Relaxed structures: I4/mcm Zr2Si(211) on Cmc21 ZrGeTe4(010)

3 cells of Zr2Si(211) on 3 of ZrGeTe4(010), with [1-31] along [001]; the film is strained by +3.5% and −4.5% in the plane and +0.1% along its normal. The learned potential PET-MAD placed the film on the substrate, for up to three pairs of terminations. DFT then relaxed up to 6 Å on each side of the interface, with the rest of the substrate held and the rest of the film rigid, and the same atoms of each slab alone.

The interface (18 Ge, 30 Si, 72 Te and 78 Zr atoms), relaxed in r2SCAN+rVV10:
198
Lattice="0 11.0912 0 -11.9854 0 0 0 0 50.4" pbc="T T F"
Te -11.979 10.726 7.08
Te -7.984 10.726 7.08
Te -3.989 10.726 7.08
Te -11.983 2.08 8.318
Te -7.988 2.08 8.318
Te -3.993 2.08 8.318
Te -9.992 8.044 8.675
Te -5.997 8.044 8.675
Te -2.002 8.044 8.675
Zr -9.986 0.023 9.201
Zr -5.991 0.023 9.201
Zr -1.996 0.023 9.201
Te -9.989 4.697 10.32
Te -5.994 4.697 10.32
Te -1.999 4.697 10.32
Ge -7.992 7.691 10.436
Ge -3.997 7.691 10.436
Ge -0.002 7.691 10.436
Ge -9.988 2.131 11.12
Ge -5.993 2.131 11.12
Ge -1.998 2.131 11.12
Te -11.983 10.258 11.239
Te -7.987 10.258 11.239
Te -3.992 10.258 11.239
Zr -7.99 5.552 12.346
Zr -3.995 5.552 12.346
Zr 0 5.552 12.346
Te -7.99 2.52 12.864
Te -3.995 2.52 12.864
Te 0 2.52 12.864
Te -9.988 7.613 13.196
Te -5.993 7.613 13.196
Te -1.998 7.613 13.196
Te -9.988 5.219 14.529
Te -5.993 5.219 14.529
Te -1.998 5.219 14.529
Te -9.988 10.764 15.122
Te -5.993 10.764 15.122
Te -1.998 10.764 15.122
Te -9.988 2.068 16.455
Te -5.993 2.068 16.455
Te -1.998 2.068 16.455
Te -7.99 8.065 16.788
Te -3.995 8.065 16.788
Te 0 8.065 16.788
Zr -7.99 0.006 17.306
Zr -3.995 0.006 17.306
Zr 0 0.006 17.306
Te -7.99 4.695 18.439
Te -3.995 4.695 18.439
Te 0 4.695 18.439
Ge -9.988 7.665 18.538
Ge -5.993 7.665 18.538
Ge -1.998 7.665 18.538
Ge -7.99 2.119 19.241
Ge -3.995 2.119 19.241
Ge 0 2.119 19.241
Te -9.988 10.241 19.34
Te -5.993 10.241 19.34
Te -1.998 10.241 19.34
Zr -9.988 5.552 20.473
Zr -5.993 5.552 20.473
Zr -1.998 5.552 20.473
Te -9.988 2.52 20.991
Te -5.993 2.52 20.991
Te -1.998 2.52 20.991
Te -7.99 7.613 21.324
Te -3.995 7.613 21.324
Te 0 7.613 21.324
Te -7.99 5.219 22.657
Te -3.995 5.219 22.657
Te 0 5.219 22.657
Te -7.99 10.764 23.25
Te -3.995 10.764 23.25
Te 0 10.764 23.25
Te -7.99 2.068 24.583
Te -3.995 2.068 24.583
Te 0 2.068 24.583
Te -9.988 8.065 24.915
Te -5.993 8.065 24.915
Te -1.998 8.065 24.915
Zr -9.96 0.008 25.389
Zr -5.976 11.085 25.428
Zr -2.015 11.079 25.416
Te -9.917 4.749 26.246
Te -5.933 4.613 26.717
Te -2.098 4.758 26.747
Ge -7.988 7.708 26.666
Ge -0.005 7.722 26.669
Ge -4.003 7.617 26.753
Ge -9.951 2.24 27.25
Ge -1.991 2.162 27.331
Te -3.98 10.234 27.402
Te -11.954 10.313 27.382
Te -7.998 10.275 27.418
Ge -5.884 2.027 27.498
Zr -11.689 5.459 28.422
Zr -8.164 5.51 28.472
Te -11.939 2.52 29.012
Zr -4.158 5.379 28.955
Te -7.923 2.495 29.227
Te -3.929 2.456 29.422
Te -10.03 7.808 29.433
Te -6.293 7.136 29.718
Te -1.79 6.329 30.191
Te -1.783 9.669 30.378
Te -5.889 10.502 30.456
Te -9.902 4.813 30.577
Si -4.216 5.839 31.823
Si -8.096 9.767 31.927
Si -0.098 2.289 32.047
Zr -11.645 7.189 31.979
Zr -7.788 3.403 32.126
Zr -8.494 6.972 32.121
Zr -3.71 10.86 32.176
Zr -4.573 3.169 32.328
Zr -5.74 8.242 32.418
Zr -9.753 0.84 32.542
Zr -1.801 4.472 32.521
Zr -0.453 10.717 32.561
Zr -2.575 8.014 32.805
Zr -6.607 0.76 32.959
Zr -10.65 4.342 33.12
Si -6.266 5.443 33.086
Si -10.182 9.168 33.124
Si -2.192 1.796 33.172
Si -4.361 1.232 34.443
Si -8.346 4.937 34.409
Si -0.356 8.581 34.379
Zr -3.995 5.952 34.604
Zr -7.962 9.642 34.683
Zr -11.976 2.219 34.794
Zr -8.769 2.16 35.028
Zr -0.788 5.839 34.983
Zr -4.782 9.525 34.978
Zr -6.058 3.425 35.095
Zr -10.024 7.123 35.069
Zr -2.072 10.793 35.099
Zr -6.816 6.986 35.446
Zr -2.846 3.309 35.46
Zr -10.807 10.66 35.462
Si -6.47 0.658 35.727
Si -2.481 8.036 35.673
Si -10.475 4.363 35.784
Si -8.589 0.092 37.007
Si -0.598 3.789 37.007
Si -4.594 7.487 37.007
Zr -4.25 1.144 37.257
Zr -8.246 4.841 37.257
Zr -0.255 8.538 37.257
Zr -1.038 1.017 37.586
Zr -5.033 4.714 37.586
Zr -9.028 8.411 37.586
Zr -10.291 2.303 37.712
Zr -2.301 6 37.712
Zr -6.296 9.697 37.712
Zr -7.077 2.179 38.04
Zr -11.072 5.876 38.04
Zr -3.081 9.573 38.04
Si -2.737 3.231 38.288
Si -6.732 6.928 38.288
Si -10.727 10.625 38.288
Si -4.846 2.669 39.586
Si -8.841 6.366 39.586
Si -0.851 10.063 39.586
Zr -8.498 0.038 39.854
Zr -0.508 3.735 39.854
Zr -4.503 7.432 39.854
Zr -9.268 3.599 40.195
Zr -1.278 7.296 40.195
Zr -5.273 10.993 40.195
Zr -2.538 1.194 40.308
Zr -6.534 4.891 40.308
Zr -10.529 8.588 40.308
Zr -11.323 1.083 40.599
Zr -3.333 4.78 40.599
Zr -7.328 8.477 40.599
Si -6.961 2.116 40.867
Si -10.956 5.813 40.867
Si -2.966 9.51 40.867
Si -9.107 1.553 42.212
Si -1.116 5.25 42.212
Si -5.111 8.947 42.212
Zr -4.722 2.615 42.391
Zr -8.717 6.312 42.391
Zr -0.727 10.009 42.391
Zr -1.513 2.527 42.738
Zr -5.508 6.224 42.738
Zr -9.504 9.921 42.738
Zr -6.772 0.067 42.814
Zr -10.767 3.764 42.814
Zr -2.777 7.462 42.814
Zr -7.532 3.614 43.09
Zr -11.527 7.311 43.09
Zr -3.537 11.008 43.09
Si -11.232 1.042 43.408
Si -3.241 4.739 43.408
Si -7.237 8.436 43.408

The strained slab of I4/mcm Zr2Si(211) alone (30 Si and 60 Zr atoms), relaxed in r2SCAN+rVV10:
90
Lattice="0 11.0912 0 -11.9854 0 0 0 0 25.6" pbc="T T F"
Si -11.92 2.274 7.023
Si -3.93 5.971 7.023
Si -7.925 9.668 7.023
Zr -7.746 3.388 7.357
Zr -11.741 7.085 7.357
Zr -3.751 10.782 7.357
Zr -4.492 3.231 7.597
Zr -8.488 6.928 7.597
Zr -0.497 10.625 7.597
Zr -9.7 0.802 7.695
Zr -1.71 4.499 7.695
Zr -5.705 8.196 7.695
Zr -6.522 0.71 8.061
Zr -10.517 4.407 8.061
Zr -2.527 8.104 8.061
Si -2.132 1.773 8.226
Si -6.127 5.47 8.226
Si -10.122 9.167 8.226
Si -4.294 1.217 9.587
Si -8.289 4.914 9.587
Si -0.299 8.611 9.587
Zr -11.924 2.251 9.836
Zr -3.934 5.947 9.836
Zr -7.929 9.645 9.836
Zr -8.716 2.142 10.165
Zr -5.998 3.42 10.244
Zr -0.726 5.839 10.165
Zr -9.993 7.117 10.244
Zr -4.721 9.536 10.165
Zr -2.003 10.814 10.244
Zr -2.766 3.291 10.585
Zr -6.761 6.988 10.585
Zr -10.757 10.685 10.585
Si -6.414 0.658 10.867
Si -10.409 4.355 10.867
Si -2.418 8.052 10.867
Si -8.53 0.093 12.156
Si -0.539 3.79 12.156
Si -4.534 7.487 12.156
Zr -4.191 1.144 12.406
Zr -8.187 4.841 12.406
Zr -0.196 8.538 12.406
Zr -0.978 1.017 12.735
Zr -4.973 4.714 12.735
Zr -8.969 8.412 12.735
Zr -10.232 2.303 12.861
Zr -2.242 6 12.861
Zr -6.237 9.697 12.861
Zr -7.017 2.179 13.189
Zr -11.012 5.876 13.189
Zr -3.022 9.573 13.189
Si -2.678 3.231 13.437
Si -6.673 6.928 13.437
Si -10.668 10.625 13.437
Si -4.787 2.669 14.735
Si -8.782 6.366 14.735
Si -0.792 10.063 14.735
Zr -8.439 0.038 15.003
Zr -0.448 3.735 15.003
Zr -4.444 7.432 15.003
Zr -9.209 3.599 15.344
Zr -1.219 7.296 15.344
Zr -5.214 10.993 15.344
Zr -2.479 1.194 15.457
Zr -6.474 4.891 15.457
Zr -10.47 8.588 15.457
Zr -11.264 1.083 15.749
Zr -3.274 4.78 15.749
Zr -7.269 8.478 15.749
Si -6.901 2.116 16.017
Si -10.897 5.814 16.017
Si -2.906 9.511 16.017
Si -9.047 1.554 17.361
Si -1.057 5.251 17.361
Si -5.052 8.948 17.361
Zr -4.663 2.616 17.54
Zr -8.658 6.313 17.54
Zr -0.667 10.01 17.54
Zr -1.454 2.527 17.887
Zr -5.449 6.225 17.887
Zr -9.444 9.922 17.887
Zr -6.713 0.068 17.963
Zr -10.708 3.765 17.963
Zr -2.718 7.462 17.963
Zr -7.473 3.614 18.239
Zr -11.468 7.311 18.239
Zr -3.477 11.008 18.239
Si -11.173 1.042 18.557
Si -3.182 4.739 18.557
Si -7.177 8.436 18.557
